Relaxed crystal structures

CBr3F (Pnma), relaxed in r2SCAN+rVV10:
{"group": "Pnma", "cell": {"a": 8.381, "b": 9.611, "c": 6.269}, "sites": [["C", "4c", 0.0651, 0.25, 0.1057], ["Br", "4c", 0.2096, 0.25, 0.863], ["Br", "8d", 0.0947, 0.0831, 0.2756], ["F", "4c", 0.4157, 0.25, 0.4695]]}

CI4 (I-42m), relaxed in r2SCAN+rVV10:
{"group": "I-42m", "cell": {"a": 6.164, "c": 9.617}, "sites": [["C", "2a", 0, 0, 0], ["I", "8i", 0.2031, 0.2031, 0.1312]]}

CCl4 (I-42m), relaxed in r2SCAN+rVV10:
{"group": "I-42m", "cell": {"a": 5.325, "c": 8.601}, "sites": [["C", "2a", 0, 0, 0], ["Cl", "8i", 0.1921, 0.1921, 0.1192]]}

ZrCCl8 (P-1), relaxed in r2SCAN+rVV10:
{"group": "P-1", "cell": {"a": 6.325, "b": 8.217, "c": 11.689, "alpha": 73.36, "beta": 109.36, "gamma": 109.62}, "sites": [["Zr", "2i", 0.9353, 0.8872, 0.8527], ["C", "2i", 0.3423, 0.3559, 0.6608], ["Cl", "2i", 0.2343, 0.9377, 0.0588], ["Cl", "2i", 0.1918, 0.799, 0.7923], ["Cl", "2i", 0.6958, 0.9791, 0.6588], ["Cl", "2i", 0.7162, 0.6129, 0.9286], ["Cl", "2i", 0.2721, 0.2446, 0.8095], ["Cl", "2i", 0.1957, 0.2196, 0.5517], ["Cl", "2i", 0.6445, 0.4013, 0.6864], ["Cl", "2i", 0.2586, 0.553, 0.6146]]}

HfCCl8 (P-1), relaxed in r2SCAN+rVV10:
{"group": "P-1", "cell": {"a": 6.3, "b": 8.217, "c": 11.643, "alpha": 73.54, "beta": 109.2, "gamma": 109.86}, "sites": [["Hf", "2i", 0.9353, 0.891, 0.8523], ["C", "2i", 0.3421, 0.3554, 0.6611], ["Cl", "2i", 0.2313, 0.936, 0.0585], ["Cl", "2i", 0.188, 0.8014, 0.7916], ["Cl", "2i", 0.6964, 0.9799, 0.6597], ["Cl", "2i", 0.7123, 0.619, 0.9258], ["Cl", "2i", 0.2707, 0.2435, 0.8107], ["Cl", "2i", 0.1954, 0.2191, 0.5514], ["Cl", "2i", 0.6456, 0.4018, 0.687], ["Cl", "2i", 0.258, 0.5518, 0.6158]]}

ZrCCl8 (P-1), no spin, relaxed in r2SCAN+rVV10:
{"group": "P-1", "cell": {"a": 6.312, "b": 9.345, "c": 9.392, "alpha": 79.63, "beta": 92.95, "gamma": 104.6}, "sites": [["Zr", "2i", 0.9702, 0.7739, 0.0334], ["C", "2i", 0.3109, 0.7609, 0.4334], ["Cl", "2i", 0.2246, 0.0268, 0.9151], ["Cl", "2i", 0.2601, 0.666, 0.0099], ["Cl", "2i", 0.763, 0.606, 0.2205], ["Cl", "2i", 0.7665, 0.7223, 0.8264], ["Cl", "2i", 0.2497, 0.8926, 0.2752], ["Cl", "2i", 0.2585, 0.5798, 0.3944], ["Cl", "2i", 0.5899, 0.8266, 0.4743], ["Cl", "2i", 0.146, 0.7668, 0.5773]]}

ZrCCl8 (P-1), no spin, relaxed in r2SCAN+rVV10:
{"group": "P-1", "cell": {"a": 9.084, "b": 8.633, "c": 8.026, "alpha": 68.38, "beta": 68.09, "gamma": 69.08}, "sites": [["Zr", "2i", 0.7552, 0.0289, 0.1068], ["C", "2i", 0.8265, 0.3417, 0.3797], ["Cl", "2i", 0.9628, 0.1992, 0.8799], ["Cl", "2i", 0.5422, 0.2818, 0.1095], ["Cl", "2i", 0.651, 0.8433, 0.3946], ["Cl", "2i", 0.7185, 0.9343, 0.8935], ["Cl", "2i", 0.8336, 0.1235, 0.3867], ["Cl", "2i", 0.7749, 0.4906, 0.1791], ["Cl", "2i", 0.021, 0.3396, 0.3792], ["Cl", "2i", 0.6782, 0.3868, 0.5834]]}

ZrCCl8 (P-1), relaxed in r2SCAN+rVV10:
{"group": "P-1", "cell": {"a": 6.314, "b": 9.346, "c": 9.391, "alpha": 79.62, "beta": 92.94, "gamma": 104.63}, "sites": [["Zr", "2i", 0.9704, 0.7739, 0.0334], ["C", "2i", 0.3108, 0.7609, 0.4333], ["Cl", "2i", 0.2245, 0.0269, 0.9151], ["Cl", "2i", 0.2601, 0.6661, 0.0098], ["Cl", "2i", 0.7632, 0.606, 0.2207], ["Cl", "2i", 0.7665, 0.7222, 0.8265], ["Cl", "2i", 0.25, 0.8927, 0.275], ["Cl", "2i", 0.2586, 0.5799, 0.3942], ["Cl", "2i", 0.5897, 0.8267, 0.4743], ["Cl", "2i", 0.1457, 0.7668, 0.5771]]}

ZrCCl8 (P-1), relaxed in r2SCAN:
{"group": "P-1", "cell": {"a": 6.822, "b": 9.777, "c": 9.199, "alpha": 80.61, "beta": 88.85, "gamma": 92.51}, "sites": [["Zr", "2i", 0.976, 0.7871, 0.0283], ["C", "2i", 0.274, 0.742, 0.4277], ["Cl", "2i", 0.1942, -0.0037, 0.8988], ["Cl", "2i", 0.2243, 0.6419, -0.0199], ["Cl", "2i", 0.8094, 0.6544, 0.2317], ["Cl", "2i", 0.7618, 0.7629, 0.8386], ["Cl", "2i", 0.2628, 0.8622, 0.2528], ["Cl", "2i", 0.2797, 0.5719, 0.3922], ["Cl", "2i", 0.491, 0.7891, 0.5119], ["Cl", "2i", 0.0693, 0.7632, 0.5397]]}

CCl4 (I-42m), relaxed in PBE+D3:
{"group": "I-42m", "cell": {"a": 5.455, "c": 8.794}, "sites": [["C", "2a", 0, 0, 0], ["Cl", "8i", 0.1883, 0.1883, 0.117]]}

CBr4 (I-42m), relaxed in r2SCAN+rVV10:
{"group": "I-42m", "cell": {"a": 5.687, "c": 8.992}, "sites": [["C", "2a", 0, 0, 0], ["Br", "8i", 0.1972, 0.1972, 0.1252]]}
